Relaxed structures: Fm-3m TiN(100) on Cmcm NiB(010)

1 cell of TiN(100) on 1 of NiB(010), with [01-1] along [100]; the film is strained by −1.1% and −2.8% in the plane and +0.9% along its normal. The learned potential PET-MAD placed the film on the substrate, for up to three pairs of terminations. DFT then relaxed up to 6 Å on each side of the interface, with the rest of the substrate held and the rest of the film rigid, and the same atoms of each slab alone.

The interface (6 B, 6 N, 6 Ni and 6 Ti atoms), relaxed in r2SCAN+rVV10:
24
Lattice="2.9079 0 0 0 2.959 0 0 0 35.84" pbc="T T F"
Ni 0.002 0.741 6.953
B 1.454 2.22 7.364
B 1.455 0.741 8.392
Ni 2.906 2.22 9.001
Ni 1.452 0.74 10.489
B 0 2.219 11.051
B 2.907 0.74 12.052
Ni 1.454 2.219 12.623
Ni 2.907 0.74 14.117
B 1.453 2.219 14.709
B 1.453 0.74 15.708
Ni 2.907 2.219 16.277
Ti 1.453 0.74 18.17
N 2.907 2.219 18.278
N 1.453 0.74 20.331
Ti 2.906 2.219 20.419
Ti 1.452 0.739 22.497
N 2.906 2.219 22.534
N 1.453 0.739 24.622
Ti 2.906 2.22 24.655
Ti 1.45 0.738 26.744
N 2.906 2.218 26.767
Ti 2.906 2.217 28.767
N 1.452 0.74 28.973

The strained slab of Fm-3m TiN(100) alone (6 N and 6 Ti atoms), relaxed in r2SCAN+rVV10:
12
Lattice="2.9079 0 0 0 2.959 0 0 0 24" pbc="T T F"
N 2.906 2.22 6.631
Ti 1.452 0.741 6.822
N 1.452 0.741 8.805
Ti 2.906 2.22 8.873
Ti 1.452 0.741 10.912
N 2.906 2.22 10.977
N 1.453 0.74 13.051
Ti 2.906 2.221 13.084
Ti 1.45 0.739 15.173
N 2.906 2.219 15.195
Ti 2.906 2.218 17.196
N 1.452 0.741 17.401
